Relaxed structures from a DFT study of Pt on Mo's site in free-standing monolayer 2H-MoTe2

They can include metastable forms and reference structures, such as a clean host or a free molecule. Learned potentials proposed many of the starting structures, and made any amorphous part.

A slab (Mo80PtTe162, charge -2), relaxed in r2SCAN+rVV10:
243
Lattice="31.8562 0 0 -15.9281 27.5883 0 0 0 20" pbc="T T F"
Te 3.54 2.044 8.04
Te -0.079 2.301 7.978
Te -1.813 5.243 8.04
Te 1.774 5.231 8.026
Te -12.294 23.397 8.04
Te -13.975 26.369 7.978
Te -10.511 26.51 8.025
Te 7.099 2.028 8.084
Te 10.637 2.038 8.119
Te 14.171 2.039 8.148
Te 5.306 5.134 8.084
Te 8.854 5.112 8.112
Te 12.398 5.11 8.139
Te -3.565 8.228 8.142
Te -0.011 8.24 8.125
Te 3.546 8.228 8.102
Te 7.083 8.193 8.119
Te 10.624 8.182 8.139
Te -1.777 11.279 8.14
Te 1.768 11.281 8.13
Te 5.312 11.267 8.138
Te 8.852 11.253 8.148
Te -10.585 20.388 8.141
Te -7.049 20.409 8.139
Te -8.797 23.459 8.124
Te -5.274 23.479 8.13
Te -7.029 26.545 8.102
Te -3.515 26.555 8.138
Te 17.707 2.037 8.168
Te 21.242 2.031 8.182
Te 24.773 2.012 8.198
Te 28.288 1.971 8.209
Te 15.937 5.107 8.16
Te 19.476 5.104 8.174
Te 23.014 5.098 8.18
Te 26.547 5.104 8.178
Te 14.164 8.178 8.156
Te 17.703 8.174 8.169
Te 21.241 8.172 8.174
Te 24.772 8.181 8.165
Te 12.392 11.248 8.16
Te 15.931 11.245 8.169
Te 19.469 11.241 8.172
Te 23.007 11.243 8.171
Te -5.316 11.263 8.16
Te -7.076 14.307 8.163
Te -3.539 14.319 8.158
Te -0.001 14.326 8.153
Te 3.539 14.325 8.152
Te 7.078 14.319 8.159
Te 10.618 14.316 8.168
Te 14.158 14.315 8.174
Te 17.697 14.309 8.174
Te 21.24 14.303 8.171
Te -8.832 17.353 8.16
Te -5.297 17.364 8.158
Te -1.763 17.374 8.158
Te 1.77 17.378 8.162
Te 5.304 17.377 8.17
Te 8.839 17.376 8.178
Te 12.38 17.38 8.182
Te 15.922 17.382 8.179
Te 19.471 17.363 8.165
Te -3.522 20.425 8.153
Te 0.007 20.432 8.162
Te 3.536 20.433 8.175
Te 7.066 20.435 8.186
Te 10.594 20.436 8.19
Te 14.129 20.448 8.198
Te 17.694 20.438 8.178
Te -1.753 23.491 8.152
Te 1.773 23.493 8.17
Te 5.302 23.49 8.186
Te 8.838 23.495 8.225
Te 12.357 23.517 8.216
Te 15.851 23.512 8.208
Te 7.067 26.545 8.19
Te 10.617 26.532 8.217
Te 0.011 26.559 8.159
Te 3.539 26.555 8.178
Te 14.396 26.704 8.607
Pt 0.686 0.396 9.589
Mo 5.309 3.065 9.838
Mo 1.757 3.204 9.786
Mo -12.275 27.508 9.785
Mo 8.852 3.058 9.893
Mo 12.39 3.062 9.928
Mo -1.875 3.287 9.874
Mo 7.074 6.137 9.893
Mo 10.616 6.129 9.92
Mo 14.158 6.129 9.944
Mo -3.52 6.195 9.934
Mo -0.004 6.167 9.878
Mo 3.527 6.174 9.875
Mo -1.784 9.245 9.929
Mo 1.783 9.237 9.911
Mo 5.312 9.213 9.915
Mo 8.847 9.199 9.928
Mo 12.387 9.196 9.944
Mo -0.001 12.282 9.939
Mo 3.537 12.279 9.936
Mo 7.078 12.269 9.942
Mo -12.323 21.443 9.933
Mo -8.814 21.42 9.929
Mo -5.292 21.446 9.939
Mo -14.019 24.321 9.874
Mo -10.59 24.502 9.877
Mo -7.037 24.514 9.91
Mo -3.526 24.512 9.936
Mo -8.817 27.556 9.874
Mo -5.293 27.582 9.915
Mo -1.764 27.583 9.942
Mo 15.928 3.062 9.952
Mo 19.465 3.06 9.968
Mo 23.001 3.058 9.978
Mo 26.532 3.067 9.976
Mo 17.699 6.129 9.96
Mo 21.241 6.13 9.968
Mo 24.778 6.148 9.962
Mo -5.32 9.227 9.954
Mo 15.928 9.196 9.958
Mo 19.469 9.197 9.965
Mo 23.008 9.203 9.964
Mo -7.079 12.274 9.961
Mo -3.538 12.283 9.951
Mo 10.616 12.263 9.952
Mo 14.158 12.263 9.96
Mo 17.699 12.262 9.965
Mo 21.24 12.263 9.965
Mo -8.838 15.321 9.961
Mo -5.304 15.33 9.958
Mo -1.769 15.337 9.953
Mo 1.768 15.335 9.952
Mo 5.303 15.33 9.956
Mo 8.84 15.325 9.963
Mo 12.383 15.327 9.968
Mo 15.929 15.33 9.968
Mo 19.474 15.324 9.964
Mo -10.597 18.368 9.953
Mo -7.06 18.383 9.951
Mo -3.53 18.388 9.953
Mo -0.001 18.392 9.958
Mo 3.53 18.389 9.966
Mo 7.061 18.386 9.974
Mo 10.6 18.384 9.979
Mo 14.149 18.39 9.978
Mo 17.713 18.385 9.962
Mo 5.289 21.446 9.981
Mo 8.82 21.431 9.996
Mo 12.334 21.446 9.997
Mo 15.922 21.444 9.976
Mo -1.763 21.452 9.952
Mo 1.762 21.451 9.966
Mo -0.001 24.516 9.956
Mo 3.525 24.511 9.974
Mo 7.042 24.511 9.996
Mo 10.592 24.508 10.041
Mo 8.812 27.547 9.997
Mo 1.764 27.582 9.963
Mo 5.293 27.576 9.979
Mo 14.06 24.432 10.09
Mo 12.261 27.548 10.091
Te -0.07 2.03 11.47
Te -14.205 26.513 11.47
Te 3.49 2.015 11.562
Te 7.049 2.032 11.654
Te 10.603 2.041 11.705
Te 14.148 2.041 11.733
Te 1.764 5.124 11.667
Te 5.284 5.089 11.654
Te 8.828 5.097 11.692
Te 12.375 5.104 11.723
Te 15.921 5.106 11.744
Te 26.571 5.133 11.737
Te -1.751 5.201 11.747
Te -3.537 8.215 11.738
Te 0.009 8.197 11.686
Te 3.539 8.181 11.698
Te 7.069 8.162 11.705
Te 10.608 8.165 11.723
Te 14.151 8.17 11.741
Te 5.305 11.239 11.725
Te 8.842 11.232 11.733
Te 12.383 11.235 11.744
Te -1.764 11.261 11.74
Te 1.771 11.251 11.727
Te 0.001 14.311 11.744
Te 3.535 14.305 11.745
Te 7.071 14.299 11.749
Te -10.582 20.417 11.737
Te -7.059 20.43 11.74
Te -3.534 20.434 11.743
Te 17.731 20.445 11.736
Te -12.299 23.472 11.747
Te -8.825 23.498 11.685
Te -5.299 23.496 11.727
Te -1.772 23.497 11.744
Te -10.608 26.554 11.667
Te -7.073 26.563 11.698
Te -3.542 26.563 11.724
Te -0.009 26.563 11.749
Te 17.69 2.041 11.754
Te 21.232 2.039 11.767
Te 24.778 2.034 11.77
Te 28.346 2.089 11.753
Te 19.469 5.107 11.757
Te 23.019 5.11 11.76
Te 17.696 8.173 11.754
Te 21.241 8.175 11.758
Te 24.783 8.185 11.756
Te 15.926 11.239 11.754
Te 19.469 11.24 11.758
Te 23.011 11.244 11.757
Te -5.305 11.259 11.751
Te -7.072 14.31 11.757
Te -3.534 14.314 11.751
Te 10.612 14.3 11.754
Te 14.157 14.307 11.757
Te 17.7 14.308 11.758
Te 21.243 14.306 11.757
Te -8.83 17.364 11.751
Te -5.299 17.371 11.751
Te -1.768 17.372 11.753
Te 1.763 17.367 11.756
Te 5.296 17.361 11.762
Te 8.834 17.359 11.766
Te 12.382 17.368 11.767
Te 15.935 17.38 11.759
Te 19.48 17.37 11.755
Te -0.007 20.431 11.756
Te 3.521 20.425 11.768
Te 7.051 20.418 11.781
Te 10.589 20.412 11.792
Te 14.15 20.441 11.769
Te 1.755 23.494 11.761
Te 5.28 23.486 11.781
Te 8.803 23.475 11.796
Te 15.982 23.504 11.753
Te 3.522 26.559 11.766
Te 7.044 26.553 11.792
Te 12.321 23.448 11.872
Te 10.539 26.535 11.872
Te 13.946 26.443 12.022
